Relaxed structures: amorphous SiO2/HfO2 with an oxide layer of 75% Ce and 25% Nd

Each slab has the added oxide between SiO2 below and HfO2 above. Learned potentials melted, quenched and relaxed it. DFT then relaxed only its middle, for up to 12 steps.

A slab (Ce6Hf24Nd2O111Si24), relaxed in r2SCAN:
167
Lattice="10.5 0 0 0 10.5 0 0 0 29" pbc="T T F"
O 7.008 1.477 5.063
O 7.602 4.289 5.096
O 7.91 9.407 5.149
O 3.692 1.853 5.264
O 8.846 6.849 5.322
O 3.615 4.779 5.364
O 2.352 7.379 5.439
O 5.194 10.15 5.467
O 0.074 8.82 5.672
Si 6.789 10.482 5.708
Si 7.038 2.917 5.833
O 2.514 9.981 5.766
Si 9.007 8.393 5.875
Si 3.836 0.393 6.017
Si 3.943 3.288 6.018
Si 7.943 5.652 5.969
Si 2.973 6.073 6.186
Si 1.629 8.667 6.16
O 6.534 6.389 6.281
O 5.534 3.272 6.374
O 1.665 5.462 6.938
O 8.116 2.613 6.999
O 2.869 3.189 7.248
O 4.109 6.675 7.192
O 8.678 5.124 7.333
O 6.96 10.434 7.329
O 8.649 8.45 7.473
O 3.984 0.674 7.623
O 0.127 3.354 7.552
Si 5.672 6.67 7.612
Si 1.584 4.051 7.716
Si 9.042 3.619 7.847
O 1.655 8.47 7.786
Si 7.398 9.168 8.249
O 6.181 8.06 8.308
O 5.913 5.393 8.58
Si 3.703 0.786 9.201
O 1.798 4.366 9.294
Si 1.818 8.805 9.342
O 8.822 3.387 9.416
O 2.607 10.182 9.613
O 2.997 2.126 9.718
O 7.486 9.746 9.746
O 5.154 0.676 9.912
O 2.82 7.711 9.977
O 0.35 8.886 10.032
Si 5.913 5.296 10.262
Si 2.027 3.207 10.397
Si 6.149 10.108 10.633
O 4.739 6.272 10.728
O 0.54 2.694 10.819
Si 9.603 3.477 10.842
O 5.254 8.79 10.791
O 7.327 5.703 10.908
Si 4.099 7.704 10.958
O 5.437 3.931 11.086
O 9.829 5.046 11.202
O 8.983 7.576 11.51
Si 10.286 8.536 11.525
O 2.79 3.718 11.707
Si 8.654 6.007 11.826
O 6.667 0.19 12.028
O 8.649 2.819 11.951
O 0.966 7.618 12.157
Si 4.296 3.787 12.305
O 3.611 7.894 12.476
O 10.091 9.834 12.475
Ce 7.049 1.969 13.071
O 4.747 2.413 13.079
Si 2.163 7.941 13.153
O 4.177 4.946 13.421
O 8.537 5.685 13.41
O 2.014 9.345 13.95
Ce 0.291 0.412 14.222
O 2.106 6.842 14.32
O 8.737 1.438 14.374
O 2.095 1.57 14.543
O 1.114 4.323 14.901
O 6.157 1.024 14.98
Hf 2.91 5.071 14.98
Ce 4.033 1.274 15.15
Ce 9.519 4.544 15.192
O 7.146 3.509 15.446
O 4.473 3.654 15.879
O 6.031 5.963 15.981
Nd 7.556 7.814 16.141
O 0.586 9.839 16.082
Si 5.97 4.36 16.172
Ce 2.221 8.366 16.193
O 3.986 9.862 16.225
Hf 7.781 1.428 16.279
O 9.405 6.358 16.293
O 8.346 10.014 16.301
O 9.512 2.741 16.439
O 3.087 6.359 16.465
O 5.99 1.212 17.83
O 6.046 4.224 17.838
O 6.038 8.362 17.888
O 0.777 7.929 17.973
O 0.649 4.63 18.132
Ce 9.961 9.906 18.141
O 0.656 1.248 18.191
O 3.421 1.199 18.155
O 8.537 1.314 18.233
Nd 4.65 6.38 18.161
O 8.599 7.96 18.207
O 3.329 8.364 18.22
O 3.409 4.386 18.341
O 8.639 4.634 18.269
Hf 4.664 9.959 18.354
Hf 9.991 2.942 18.524
Hf 9.935 6.291 18.477
Hf 4.625 2.817 18.596
Hf 2.03 1.123 19.742
Hf 7.264 8.162 19.734
Hf 7.261 1.126 19.786
Hf 2.022 4.648 19.755
Hf 7.327 4.61 19.76
O 6.277 6.348 19.783
Hf 2.024 8.087 19.782
O 0.936 9.829 19.848
O 6.102 9.94 19.856
O 0.938 2.909 20.021
O 6.13 2.862 19.978
O 0.87 6.386 19.967
O 8.62 9.886 20.131
O 8.697 2.881 20.209
O 3.379 6.418 20.18
O 8.734 6.361 20.206
O 3.473 9.962 20.151
O 3.459 2.758 20.254
O 2.287 1.137 21.863
O 7.537 1.12 21.863
O 2.288 4.631 21.857
O 7.537 4.621 21.858
O 2.287 8.139 21.86
O 7.537 8.123 21.861
O 4.817 1.128 22.056
O 10.066 1.13 22.059
O 4.816 4.628 22.053
O 10.066 4.628 22.059
O 4.816 8.131 22.055
O 10.064 8.133 22.06
Hf 3.701 2.878 22.342
Hf 8.952 2.877 22.344
Hf 3.704 6.38 22.338
Hf 8.954 6.377 22.344
Hf 3.7 9.88 22.346
Hf 8.95 9.88 22.347
Hf 6.286 1.123 23.447
Hf 1.042 4.63 23.445
Hf 6.289 4.623 23.443
Hf 1.039 8.133 23.447
Hf 6.287 8.123 23.446
Hf 1.037 1.133 23.45
O 2.335 2.886 23.819
O 7.581 2.872 23.816
O 2.338 6.383 23.811
O 7.586 6.367 23.816
O 2.333 9.884 23.82
O 7.581 9.868 23.821
O 5.14 2.876 23.87
O 10.392 2.882 23.875
O 5.144 6.376 23.867
O 10.397 6.382 23.87
O 5.139 9.876 23.873
O 10.39 9.885 23.876

A slab (Ce6Hf24Nd2O111Si24), relaxed in r2SCAN:
167
Lattice="10.5 0 0 0 10.5 0 0 0 30" pbc="T T F"
O 0.666 5.363 5.429
O 9.705 2.914 5.511
O 2.442 7.147 5.798
O 10.183 0.298 5.938
O 4.953 0.424 5.869
O 7.594 1.298 5.949
O 0.193 8.203 6.035
O 2.316 9.972 6.035
Si 10.303 4.247 6.244
Si 9.18 1.547 6.287
O 4.221 5.457 6.277
Si 0.956 6.766 6.252
O 5.508 2.968 6.404
O 6.653 5.391 6.542
O 4.506 8.368 6.497
Si 0.749 9.684 6.501
Si 6.073 1.426 6.551
Si 3.874 9.891 6.572
O 9.153 5.271 6.703
Si 3.725 6.947 6.734
Si 5.353 4.503 6.921
Si 7.882 5.614 7.548
O 0.578 3.699 7.565
O 9.308 1.839 7.886
O 0.909 6.389 7.851
O 6.154 0.969 8.117
O 0.769 9.697 8.134
O 3.804 10.355 8.136
O 7.91 7.113 8.198
O 3.369 6.848 8.331
O 5.13 4.514 8.543
Si 10.492 2.656 8.661
O 7.689 4.542 8.769
O 1.204 1.643 9.039
Si 2.011 6.292 9.037
Si 4.909 0.551 9.086
Si 0.922 0.091 9.486
Si 6.32 4.729 9.636
O 2.19 4.825 9.719
O 4.385 1.901 9.793
Si 7.648 7.259 9.796
O 9.816 3.254 9.996
O 9.909 10.419 10.046
O 7.333 8.786 10.112
O 6.415 6.258 10.195
O 1.519 7.26 10.25
O 5.245 10.088 10.298
O 8.964 6.965 10.692
O 6.158 3.652 10.809
O 1.912 10.28 10.771
Si 6.575 9.776 11.11
Si 4.888 2.636 11.152
Si 2.343 4.37 11.287
O 7.66 0.487 11.401
Si 9.266 0.126 11.49
Si 10.033 3.123 11.609
O 3.659 3.559 11.598
O 1.081 3.525 11.786
Si 1.641 7.045 11.851
O 9.862 1.532 12.061
O 2.466 5.718 12.18
Si 9.225 7.539 12.192
O 9.355 9.196 12.275
O 5.424 1.766 12.35
Si 2.235 9.925 12.351
O 8.953 3.907 12.498
O 2.331 8.312 12.483
O 6.18 9.169 12.52
O 0.195 6.933 12.583
O 3.715 10.292 12.848
Nd 7.368 2.32 13.28
O 8.229 6.989 13.275
O 1.151 10.357 13.467
Si 4.948 9.47 13.57
O 4.616 7.996 14.133
O 8.788 1.013 14.518
O 0.338 3.4 14.457
Ce 9.629 5.144 14.798
O 5.565 10.389 14.766
Hf 0.325 1.548 15.05
Ce 0.94 8.509 15.246
O 2.036 6.797 15.285
Ce 7.415 7.888 15.284
O 7.063 5.96 15.426
O 9.588 7.364 15.524
O 2.244 1.446 15.586
O 6.317 2.316 15.591
O 8.461 3.856 15.918
Hf 3.975 7.17 15.875
O 4.205 5.192 16.036
Ce 4.178 0.946 16.16
Hf 7.958 1.29 16.347
O 3.024 9.132 16.409
O 0.029 9.909 16.473
O 9.872 1.882 16.737
O 5.708 7.97 16.721
Nd 6.2 4.265 16.821
O 0.357 5.061 16.82
O 7.856 9.889 16.898
Ce 2.481 4.617 17.428
O 4.074 2.803 17.485
O 5.285 0.435 17.941
O 3.363 6.856 17.856
O 7.704 2.263 18.14
Ce 9.529 3.836 18.078
O 8.049 7.738 18.138
O 0.786 8.083 18.275
Hf 6.247 9.101 18.341
Hf 9.485 9.207 18.276
O 1.125 3.048 18.37
Hf 2.667 8.985 18.43
O 7.612 5.027 18.483
O 2.241 0.32 18.856
O 4.76 4.633 19.135
O 4.492 8.671 19.147
O 9.943 0.328 19.317
Hf 4.516 2.631 19.443
O 2.273 5.371 19.503
O 7.583 9.953 19.552
O 9.837 5.394 19.696
Hf 8.048 6.5 19.73
Hf 4.215 6.563 19.735
Hf 1.026 1.616 19.752
Hf 8.032 1.334 19.892
Hf 0.822 6.695 19.871
O 6.185 7.255 20.129
O 6.274 2.41 20.332
O 9.642 2.608 20.276
O 2.549 7.834 20.321
O 9.607 7.933 20.263
O 2.772 2.584 20.359
O 0.931 6.594 21.948
O 0.922 1.343 21.966
O 4.425 1.341 21.962
O 7.924 1.345 21.961
O 4.425 6.592 21.959
O 7.924 6.595 21.952
O 7.928 3.872 22.149
O 0.928 9.124 22.145
O 0.93 3.869 22.151
O 4.428 3.869 22.151
O 4.429 9.12 22.158
O 7.926 9.122 22.152
Hf 2.678 2.753 22.445
Hf 6.178 2.755 22.44
Hf 9.677 2.757 22.446
Hf 2.677 8.006 22.437
Hf 6.178 8.007 22.442
Hf 9.678 8.009 22.431
Hf 0.927 0.088 23.546
Hf 4.428 0.092 23.547
Hf 7.928 0.093 23.545
Hf 0.93 5.346 23.534
Hf 4.429 5.339 23.542
Hf 7.929 5.345 23.537
O 2.677 1.385 23.921
O 6.175 1.386 23.916
O 9.671 1.389 23.923
O 2.672 6.638 23.912
O 6.181 6.635 23.914
O 9.679 6.64 23.902
O 2.68 4.195 23.967
O 6.179 4.193 23.965
O 9.68 4.2 23.965
O 2.674 9.443 23.965
O 6.18 9.443 23.973
O 9.68 9.445 23.962

A slab (Ce6Hf24Nd2O111Si24), relaxed in r2SCAN:
167
Lattice="10.5 0 0 0 10.5 0 0 0 30" pbc="T T F"
O 9.567 7.525 5.327
O 6.724 8.22 5.306
O 1.742 6.793 5.783
O 4.538 7.1 5.827
Si 8.147 7.855 6.095
Si 5.357 8.448 6.244
Si 0.199 6.823 6.305
O 7.968 3.675 6.476
O 10.166 5.298 6.555
Si 3.17 6.574 6.555
O 4.016 9.436 6.586
O 6.979 1.038 6.768
O 5.403 3.307 6.756
O 3.407 5.007 6.807
O 7.877 6.436 6.94
O 8.493 9.266 6.877
Si 6.842 2.643 7.104
Si 8.683 5.002 7.161
O 6.141 8.973 7.601
Si 7.304 10.127 7.589
Si 4.506 4.257 7.722
O 0.11 7.643 7.707
O 3.148 7.397 7.96
Si 3.329 9.028 8.035
O 1.824 9.548 8.284
O 5.345 5.358 8.636
O 6.963 2.756 8.714
O 3.683 3.305 8.733
O 8.854 4.557 8.735
Si 0.592 8.653 8.871
O 7.638 0.006 9.115
O 9.391 1.949 9.361
O 4.172 9.455 9.35
O 10.077 9.801 9.354
Si 8.321 3.236 9.51
Si 9.081 0.421 9.857
O 6.823 6.31 10.148
Si 5.28 5.815 10.151
O 0.97 7.798 10.176
Si 3.493 3.384 10.375
O 0.154 5.364 10.747
O 4.371 7.102 10.705
Si 4.746 8.747 10.749
O 3.593 1.824 10.795
O 7.88 3.717 11.007
O 4.685 4.503 10.956
O 2.231 4.113 11.075
O 9.034 7.531 11.121
Si 0.095 6.917 11.217
Si 7.455 7.259 11.278
O 6.37 8.545 11.297
O 9.406 0.425 11.475
O 0.136 2.652 11.554
O 3.955 9.716 11.765
Si 0.542 4.183 11.852
Si 3.309 0.732 11.996
O 1.663 0.575 12.126
Si 0.146 1.199 12.248
Si 7.962 4.512 12.436
O 7.302 6.146 12.524
O 0.826 6.955 12.66
O 9.528 4.696 12.779
Nd 3.103 5.666 13.117
O 4.16 1.318 13.21
O 1.315 4.226 13.318
O 7.139 3.799 13.59
O 10.289 1.34 13.834
O 4.016 7.588 13.993
O 8.66 8.258 14.246
Nd 6.498 7.283 14.625
Ce 10.361 6.237 14.671
O 3.612 3.916 14.861
O 2.433 1.484 15.196
Ce 4.763 1.668 15.246
Hf 1.667 3.363 15.197
O 1.978 5.943 15.188
Si 9.614 1.318 15.319
O 8.261 2.139 15.43
Si 3.603 8.396 15.356
O 5.73 5.39 15.535
O 8.238 5.915 15.462
O 4.522 9.755 15.478
Hf 7.459 4.069 15.599
O 10.307 4.286 15.594
O 2.131 8.818 15.822
Si 8.848 8.775 15.759
O 9.352 10.31 15.852
O 0.198 1.927 16.404
O 10.042 7.867 16.412
O 6.395 0.421 16.53
O 5.956 3.044 16.467
O 4.5 7.558 16.507
O 7.396 8.455 16.511
Ce 3.961 5.23 16.794
Ce 2.001 0.304 16.991
O 1.986 3.906 17.108
O 3.903 1.598 17.3
Hf 5.544 9.281 17.365
O 8.355 3.825 17.572
Hf 10.445 3.865 17.732
Ce 7.46 1.661 17.893
O 10.066 5.75 18.229
Hf 0.582 7.522 18.176
O 2.363 6.475 18.308
O 3.623 9.735 18.325
O 0.903 9.56 18.413
O 5.584 5.187 18.456
Ce 7.779 6.315 18.652
O 8.918 0.529 18.847
O 6.233 7.908 18.95
O 5.947 10.456 19.007
O 9.169 7.986 19.108
Hf 4.341 1.36 19.229
O 6.092 2.504 19.442
O 0.327 2.893 19.365
O 2.304 1.158 19.465
O 3.695 3.161 20.076
Hf 2.33 9.62 20.104
Hf 5.621 4.293 20.21
O 1.117 7.887 20.189
Hf 9.406 9.691 20.151
Hf 2.546 6.446 20.347
O 7.375 5.301 20.512
O 3.788 8.136 20.527
Hf 5.678 9.06 20.532
Hf 1.801 2.887 20.654
O 1.248 4.93 20.76
O 4.192 0.058 20.893
O 0.604 10.455 20.948
O 4.187 5.459 20.951
O 7.579 9.76 20.965
O 2.361 1.52 22.523
O 5.872 1.521 22.52
O 9.366 1.527 22.52
O 2.369 6.77 22.515
O 5.864 6.772 22.517
O 9.365 6.775 22.515
O 2.367 4.24 22.711
O 5.865 4.242 22.707
O 9.366 4.247 22.715
O 2.364 9.492 22.712
O 5.865 9.494 22.716
O 9.365 9.498 22.711
Hf 0.615 0.112 23.004
Hf 4.115 0.107 23.003
Hf 7.615 0.113 23.005
Hf 0.617 5.359 22.998
Hf 4.116 5.358 22.998
Hf 7.615 5.361 22.997
Hf 2.365 2.773 24.106
Hf 5.866 2.775 24.102
Hf 9.365 2.774 24.106
Hf 2.364 8.02 24.101
Hf 5.864 8.021 24.104
Hf 9.364 8.025 24.099
O 0.613 1.479 24.481
O 4.117 1.478 24.472
O 7.619 1.48 24.48
O 0.616 3.922 24.529
O 4.116 3.92 24.528
O 7.613 3.923 24.527
O 0.617 6.728 24.469
O 4.115 6.726 24.473
O 7.614 6.729 24.472
O 0.613 9.17 24.528
O 4.112 9.168 24.531
O 7.615 9.171 24.53

A slab (Ce6Hf24Nd2O111Si24), relaxed in r2SCAN:
167
Lattice="10.5 0 0 0 10.5 0 0 0 30" pbc="T T F"
O 8.241 4.316 5.388
O 5.349 4.508 5.52
O 0.232 5.026 5.507
O 10.277 2.437 5.909
O 2.716 5.594 5.921
O 0.695 7.567 5.978
Si 9.689 3.949 6.093
Si 6.854 4.629 6.203
O 0.072 10.287 6.156
O 8.18 1.117 6.35
Si 1.188 6.043 6.325
O 2.595 9.152 6.337
Si 3.985 4.705 6.446
O 5.634 1.477 6.569
Si 0.996 9.025 6.644
Si 9.772 1.103 6.708
O 3.477 3.138 6.685
O 6.851 6.189 6.712
O 5.046 8.304 7.149
Si 7.044 1.832 7.264
Si 4.295 1.884 7.382
O 6.988 3.467 7.354
Si 3.743 9.258 7.486
O 3.729 0.395 7.699
O 9.613 4.097 7.721
O 4.532 5.652 7.697
Si 5.669 6.847 7.652
O 0.929 5.877 7.936
O 0.747 9.041 8.255
O 9.845 1.242 8.359
O 7.288 1.22 8.761
O 4.702 2.615 8.766
Si 10.188 5.199 8.759
O 3.22 8.6 8.879
O 8.946 6.193 9.044
O 6.398 7.083 9.077
Si 8.753 1.191 9.55
Si 1.71 8.964 9.539
Si 7.761 6.83 9.92
Si 4.423 3.592 10.029
O 2.971 4.386 10.077
O 0.343 4.465 10.057
O 5.717 4.529 10.123
O 9.347 10.448 10.438
O 8.724 2.485 10.523
O 0.582 8.198 10.489
O 8.31 8.237 10.48
O 2.043 10.235 10.492
Si 1.633 4.286 11.025
Si 9.683 8.942 10.969
O 7.493 5.944 11.211
O 4.478 2.806 11.442
Si 6.311 4.913 11.603
O 1.864 2.864 11.862
Si 8.094 2.456 12.039
Si 2.302 10.204 12.101
O 7.26 1.083 12.151
O 1.379 5.396 12.205
O 7.108 3.703 12.34
O 3.484 0.727 12.389
Si 3.352 2.333 12.472
O 5.14 5.539 12.482
O 9.7 8.906 12.591
O 2.434 8.72 12.739
O 1.055 0.223 13.028
O 5.408 9.345 13.035
O 9.333 2.466 13.092
Ce 7.318 9.749 13.199
Nd 4.411 7.407 13.388
O 7.178 7.435 13.49
O 9.504 5.84 13.552
Si 0.63 5.554 13.663
O 3.401 2.761 14.007
Hf 0.708 8.944 14.155
Ce 0.497 2.092 14.294
Si 8.408 6.798 14.26
O 1.326 6.86 14.367
O 0.875 4.219 14.528
O 9.284 8.01 15.001
O 7.535 0.341 15.121
O 0.078 10.466 15.406
O 4.822 6.687 15.519
O 7.663 6.149 15.647
O 2.199 8.953 15.66
O 9.737 2.43 16.053
Nd 3.986 3.1 16.157
Si 6.125 6.271 16.345
O 1.965 1.96 16.523
O 0.125 5.785 16.74
Ce 2.099 6.834 16.703
Ce 8.074 1.202 16.814
O 2.624 4.816 16.863
Hf 8.785 7.841 17.018
O 5.787 4.867 17.122
O 5.835 1.787 17.181
Ce 1.363 10.427 17.19
O 0.263 8.312 17.281
Ce 0.44 3.88 17.448
O 6.562 7.477 17.392
O 8.245 9.59 17.697
O 9.055 3.053 18.431
O 2.391 9.032 18.563
O 4.197 6.646 18.744
O 4.045 3.035 18.759
O 9.202 6.946 18.774
O 4.845 10.037 18.99
Hf 5.51 1.506 19.121
Hf 5.214 4.781 19.089
O 1.532 6.431 19.082
Hf 5.638 8.165 19.14
O 10.339 10.079 19.146
O 7.418 1.026 19.444
Hf 0.47 8.141 19.363
O 1.237 3.688 19.512
O 2.108 1.043 19.632
O 6.44 3.346 19.855
O 6.443 6.157 19.87
O 7.21 8.587 20.218
Hf 8.671 10.121 20.205
Hf 2.717 2.833 20.329
Hf 8.416 2.975 20.26
Hf 3.1 9.974 20.309
Hf 2.968 6.692 20.41
Hf 8.24 6.636 20.475
O 3.889 4.806 20.759
O 9.117 4.82 20.839
O 4.38 8.21 20.839
O 4.311 1.288 20.892
O 9.586 8.247 20.933
O 1.819 8.371 20.885
O 9.444 1.363 20.962
O 8.27 3.049 22.54
O 3.02 3.055 22.539
O 3.019 6.55 22.539
O 8.268 6.552 22.539
O 3.018 10.049 22.538
O 8.268 10.051 22.54
O 0.299 3.05 22.735
O 5.548 3.05 22.737
O 0.297 6.546 22.736
O 5.548 6.552 22.734
O 0.295 10.049 22.736
O 5.549 10.051 22.736
Hf 4.436 1.3 23.02
Hf 9.684 1.3 23.022
Hf 4.434 4.801 23.022
Hf 9.684 4.798 23.022
Hf 4.434 8.301 23.021
Hf 9.683 8.297 23.021
Hf 1.772 3.049 24.125
Hf 7.021 3.05 24.126
Hf 1.771 6.547 24.125
Hf 7.02 6.55 24.124
Hf 1.77 10.048 24.123
Hf 7.022 10.05 24.127
O 0.627 1.3 24.548
O 3.068 1.301 24.491
O 8.319 1.303 24.497
O 3.068 4.803 24.498
O 5.874 4.801 24.549
O 8.316 4.801 24.494
O 0.627 8.298 24.546
O 3.069 8.3 24.496
O 5.877 8.302 24.548
O 8.319 8.3 24.498
O 5.876 1.3 24.551
O 0.625 4.798 24.552

A slab (Ce6Hf24Nd2O111Si24), relaxed in r2SCAN:
167
Lattice="10.5 0 0 0 10.5 0 0 0 30" pbc="T T F"
O 6.974 1.133 5.476
O 1.548 0.157 5.701
O 4.211 0.313 5.657
O 9.504 0.503 5.666
O 8.792 3.213 5.666
Si 8.408 1.641 6.065
O 10.424 8.464 6.194
Si 5.689 0.572 6.327
O 9.564 5.928 6.314
Si 2.854 0.858 6.373
O 3.076 2.492 6.448
Si 0.152 10.073 6.36
Si 8.686 4.574 6.611
O 7.142 5.053 6.593
O 6.045 9.573 6.821
Si 9.586 7.378 7.091
O 4.683 4.481 7.21
O 8.088 7.968 7.191
O 5.433 1.809 7.364
Si 4.251 2.934 7.509
O 8.391 1.663 7.7
Si 5.97 5.375 7.657
O 5.741 6.997 7.736
Si 6.633 8.383 7.734
O 2.651 0.529 7.983
O 0.504 2.255 8.038
O 0.215 10.229 7.995
O 9.149 4.119 8.105
Si 9.465 2.589 8.502
Si 1.196 0.878 8.617
O 10.138 7.206 8.625
O 3.826 2.789 9.049
O 6.43 4.784 9.093
O 6.766 9.087 9.176
O 9.029 2.362 10.038
O 6.386 2.46 9.984
O 5 0.298 10.059
Si 4.844 1.935 10.072
O 1.382 0.989 10.201
Si 9.612 7.211 10.171
O 8.066 6.827 10.373
Si 6.299 9.875 10.482
O 10.395 5.892 10.732
O 7.595 0.297 10.815
Si 7.678 1.89 10.815
O 2.488 5.136 10.825
O 9.898 8.61 11.011
O 0.543 3.335 11.15
Ce 7.072 5.067 11.099
Si 0.98 4.893 11.357
Si 0.815 1.766 11.511
O 4.412 2.26 11.588
O 5.089 5.51 11.63
O 6.123 9.01 11.848
O 10.141 0.744 12.021
Si 3.541 5.513 12.04
O 7.557 2.587 12.242
Si 9.856 9.628 12.311
O 2.016 1.9 12.625
O 3.073 6.957 12.597
Si 3.562 2.554 12.886
O 0.932 5.272 12.942
O 3.372 4.179 13.048
O 8.044 5.056 13.095
O 8.431 9.542 13.16
Si 6.882 8.911 13.309
O 0.555 9.213 13.31
O 9.98 3.062 13.951
O 7.005 7.464 13.952
Hf 9.765 5.254 14.05
Ce 1.865 7.726 14.2
O 3.828 2.015 14.351
O 6.05 9.845 14.383
Ce 7.929 2.617 14.5
Ce 1.573 2.932 14.883
O 10.25 7.045 14.911
O 3.234 6.474 15.162
O 6.188 3.561 15.503
O 0.647 4.642 15.587
O 3.569 9.779 15.579
O 8.613 4.622 15.671
Nd 6.638 6.037 15.667
Si 5.222 9.695 15.813
O 8.528 1.364 16.119
O 3.179 3.968 16.092
O 1.66 1.256 16.202
Nd 9.466 8.904 16.229
O 1.238 9.132 16.26
Si 3.211 5.548 16.483
O 5.529 8.256 16.51
Si 2.335 10.289 16.559
O 5.578 0.539 16.657
Ce 4.897 2.582 16.947
O 8.493 6.884 17.019
O 4.702 5.777 17.127
Hf 9.969 5.206 17.155
O 1.92 5.98 17.378
O 2.813 0.262 18.06
Ce 8.559 2.071 18.267
O 0.277 3.497 18.256
O 8.563 4.438 18.419
O 10.354 0.836 18.47
O 6.502 2.908 18.459
Hf 5.088 7.412 18.54
O 9.803 8.741 18.462
O 3.288 3.002 18.57
O 3.267 8.362 18.564
O 6.828 8.6 18.702
Hf 1.566 1.883 18.824
O 10.335 6.282 18.874
O 6.52 6.072 19.109
Hf 1.85 6.939 19.211
Hf 8.372 7.17 19.151
O 3.731 6.058 19.516
O 8.263 0.459 19.837
O 4.94 0.406 19.959
Hf 3.283 9.802 20.049
Hf 10.15 9.909 20.039
Hf 6.956 4.337 20.063
Hf 3.254 4.261 20.19
Hf 10.183 4.551 20.17
Hf 6.596 9.872 20.219
O 1.565 0.429 20.28
O 1.517 5.481 20.507
O 1.42 8.42 20.529
O 1.482 3.027 20.557
O 8.606 3.088 20.558
O 5.096 3.594 20.646
O 8.541 5.716 20.622
O 4.994 8.378 20.554
O 8.557 8.513 20.673
O 3.264 4.327 22.256
O 6.775 4.325 22.258
O 10.271 4.327 22.259
O 3.267 9.575 22.25
O 6.775 9.575 22.252
O 10.27 9.576 22.252
O 6.772 1.798 22.448
O 6.768 7.046 22.447
O 3.266 1.798 22.45
O 10.268 1.799 22.453
O 3.27 7.047 22.451
O 10.267 7.046 22.451
Hf 1.517 2.914 22.742
Hf 5.019 2.912 22.735
Hf 8.52 2.916 22.74
Hf 1.517 8.161 22.733
Hf 5.02 8.162 22.735
Hf 8.519 8.163 22.733
Hf 3.267 0.323 23.837
Hf 6.77 0.327 23.837
Hf 10.268 0.323 23.839
Hf 3.267 5.575 23.842
Hf 6.768 5.578 23.841
Hf 10.268 5.576 23.844
O 1.52 4.28 24.218
O 5.015 4.281 24.206
O 8.523 4.281 24.217
O 1.521 9.527 24.207
O 5.019 9.53 24.206
O 8.521 9.53 24.209
O 1.517 1.469 24.268
O 5.019 1.471 24.26
O 8.518 1.473 24.267
O 1.517 6.723 24.265
O 5.02 6.723 24.268
O 8.514 6.724 24.265
